Relaxed structures from a DFT study of Cu at the Σ19 (116)[1-10] symmetric tilt grain boundary in bcc Mo

They can include metastable forms and reference structures, such as a clean host or a free molecule. Learned potentials proposed many of the starting structures, and made any amorphous part.

A slab (CuMo107), relaxed in r2SCAN with the first 14 atoms held:
108
Lattice="4.4559 6.867 0 -4.4559 6.867 0 0 0 39.98" pbc="T T F"
Mo -1.113 6.954 18.646
Mo 3.343 6.954 18.646
Mo 1.115 4.88 19.193
Mo 1.115 11.747 19.193
Mo -1.113 2.616 19.312
Mo -1.113 9.483 19.312
Mo 1.115 2.745 20.704
Mo -1.113 4.949 20.741
Mo 1.115 9.612 20.704
Mo -1.113 11.816 20.741
Mo -3.341 7.062 21.288
Mo 1.115 7.062 21.288
Mo -1.113 2.389 22.086
Mo -1.113 9.256 22.086
Mo -1.112 4.162 6.5
Mo -1.112 11.029 6.5
Mo 1.115 1.919 6.999
Mo 1.116 8.787 6.999
Mo -1.112 6.508 7.423
Mo 3.343 6.508 7.424
Mo 1.116 4.419 7.795
Mo 1.115 11.286 7.795
Mo -1.112 2.3 8.275
Mo -1.112 9.167 8.275
Mo -3.34 6.988 8.815
Mo 1.115 6.988 8.815
Mo -1.112 4.829 9.397
Mo -1.112 11.696 9.397
Mo 1.115 2.661 9.897
Mo 1.115 9.528 9.897
Mo -1.112 7.349 10.406
Mo 3.343 7.349 10.406
Mo -3.34 5.178 10.884
Mo 1.115 5.178 10.884
Mo -1.112 3 11.396
Mo -1.112 9.867 11.396
Mo -3.34 7.699 11.907
Mo 1.115 7.699 11.907
Mo -1.113 5.538 12.44
Mo 3.343 5.538 12.44
Mo 1.115 3.378 12.954
Mo 1.115 10.245 12.954
Mo -1.113 8.067 13.436
Mo 3.343 8.067 13.436
Mo -3.341 5.909 13.974
Mo 1.115 5.909 13.974
Mo -1.113 3.737 14.47
Mo -1.113 10.603 14.47
Mo -3.341 8.424 14.959
Mo 1.115 8.424 14.959
Mo -1.113 6.26 15.511
Mo 3.343 6.26 15.511
Mo 1.115 4.106 16.023
Mo 1.115 10.973 16.023
Mo -1.113 1.896 16.448
Mo -1.113 8.762 16.449
Mo -3.341 6.624 17.088
Mo 1.115 6.624 17.088
Mo -1.113 4.498 17.547
Mo -1.113 11.365 17.548
Mo 1.115 2.256 17.933
Mo 1.115 9.123 17.933
Mo 1.115 4.637 22.43
Mo 1.115 11.504 22.43
Mo -1.113 6.746 22.876
Mo 3.343 6.746 22.875
Mo 1.115 2.018 23.543
Mo 1.114 8.885 23.543
Mo -1.113 4.234 23.96
Mo -1.113 11.099 23.961
Mo -3.342 6.384 24.46
Mo 1.115 6.383 24.46
Mo -1.113 8.544 25.032
Mo 3.342 8.543 25.036
Mo 1.115 3.862 25.507
Mo 1.114 10.729 25.507
Mo -1.114 6.034 26.005
Mo 3.342 6.034 26.003
Mo -3.341 8.193 26.542
Mo 1.113 8.193 26.542
Mo -1.114 3.499 27.03
Mo -1.114 10.364 27.044
Mo -3.34 5.666 27.541
Mo 1.113 5.666 27.541
Mo -1.114 7.818 28.073
Mo 3.342 7.823 28.079
Mo 1.121 3.122 28.576
Mo 1.107 9.989 28.576
Mo -1.114 5.294 29.085
Mo 3.342 5.299 29.092
Mo -3.342 7.476 29.573
Mo 1.114 7.476 29.573
Mo -1.114 2.798 30.083
Mo -1.114 9.634 30.125
Mo 1.112 4.96 30.589
Mo 1.115 11.827 30.589
Mo -1.114 7.072 31.157
Mo 3.342 7.112 31.164
Mo 1.089 2.433 31.683
Mo 1.138 9.3 31.683
Mo -1.114 11.454 32.142
Mo -1.114 4.536 32.195
Mo -3.326 6.646 32.55
Mo 1.097 6.646 32.55
Mo -1.114 2.093 32.978
Cu -1.114 8.931 32.973
Mo 1.182 4.221 33.448
Mo 1.044 11.087 33.448

A slab (CuMo108), relaxed in r2SCAN with the first 14 atoms held:
109
Lattice="4.4559 6.867 0 -4.4559 6.867 0 0 0 39.98" pbc="T T F"
Mo -1.113 6.954 18.646
Mo 3.343 6.954 18.646
Mo 1.115 4.88 19.193
Mo 1.115 11.747 19.193
Mo -1.113 2.616 19.312
Mo -1.113 9.483 19.312
Mo 1.115 2.745 20.704
Mo -1.113 4.949 20.741
Mo 1.115 9.612 20.704
Mo -1.113 11.816 20.741
Mo -3.341 7.062 21.288
Mo 1.115 7.062 21.288
Mo -1.113 2.389 22.086
Mo -1.113 9.256 22.086
Mo -1.113 4.172 6.501
Mo -1.113 11.039 6.501
Mo 1.115 1.927 6.999
Mo 1.115 8.794 6.999
Mo -1.113 6.517 7.424
Mo 3.343 6.517 7.424
Mo 1.115 4.427 7.796
Mo 1.115 11.294 7.796
Mo -1.113 2.309 8.276
Mo -1.113 9.176 8.276
Mo -3.341 6.997 8.816
Mo 1.115 6.997 8.816
Mo -1.113 4.837 9.397
Mo -1.113 11.704 9.397
Mo 1.115 2.669 9.897
Mo 1.115 9.536 9.897
Mo -1.113 7.357 10.406
Mo 3.343 7.357 10.406
Mo -3.341 5.185 10.884
Mo 1.115 5.185 10.884
Mo -1.113 3.007 11.396
Mo -1.113 9.874 11.396
Mo -3.341 7.706 11.908
Mo 1.115 7.706 11.908
Mo -1.113 5.545 12.44
Mo 3.343 5.545 12.44
Mo 1.115 3.384 12.954
Mo 1.115 10.251 12.954
Mo -1.113 8.072 13.436
Mo 3.343 8.072 13.436
Mo -3.341 5.914 13.975
Mo 1.115 5.914 13.975
Mo -1.113 3.741 14.47
Mo -1.113 10.608 14.47
Mo -3.341 8.429 14.959
Mo 1.115 8.428 14.959
Mo -1.113 6.263 15.511
Mo 3.343 6.263 15.511
Mo 1.115 4.11 16.023
Mo 1.115 10.977 16.023
Mo -1.113 1.899 16.448
Mo -1.113 8.765 16.448
Mo -3.341 6.626 17.087
Mo 1.115 6.626 17.087
Mo -1.113 4.5 17.548
Mo -1.113 11.367 17.548
Mo 1.115 2.258 17.933
Mo 1.115 9.125 17.933
Mo 1.115 4.637 22.431
Mo 1.115 11.505 22.431
Mo -1.113 6.749 22.876
Mo 3.343 6.749 22.876
Mo 1.115 2.023 23.544
Mo 1.115 8.89 23.543
Mo -1.113 4.238 23.961
Mo -1.113 11.105 23.961
Mo -3.341 6.388 24.46
Mo 1.115 6.387 24.46
Mo -1.113 8.547 25.035
Mo 3.343 8.547 25.035
Mo 1.115 3.866 25.513
Mo 1.115 10.734 25.509
Mo -1.114 6.037 26.006
Mo 3.343 6.037 26.006
Mo -3.341 8.196 26.548
Mo 1.115 8.195 26.54
Mo -1.115 3.509 27.031
Mo -1.112 10.376 27.031
Mo -3.341 5.674 27.538
Mo 1.115 5.671 27.539
Mo -1.116 7.831 28.079
Mo 3.345 7.831 28.079
Mo 1.114 3.132 28.59
Mo 1.115 10.002 28.576
Mo -1.114 5.308 29.1
Mo 3.343 5.308 29.1
Mo -3.341 7.478 29.593
Mo 1.114 7.477 29.563
Mo -1.108 2.79 30.09
Mo -1.119 9.657 30.09
Mo 1.114 4.965 30.587
Mo 1.114 11.815 30.577
Mo -1.123 7.123 31.174
Mo 3.352 7.123 31.174
Mo 1.114 2.448 31.693
Mo 1.114 9.3 31.671
Mo -1.092 4.551 32.19
Mo -1.135 11.418 32.19
Mo -3.341 6.589 32.593
Mo 1.114 6.707 32.551
Mo -1.185 2.055 33.017
Mo -1.042 8.922 33.017
Mo 1.114 4.325 33.495
Mo 1.114 11.126 33.486
Cu 1.114 1.738 34.22
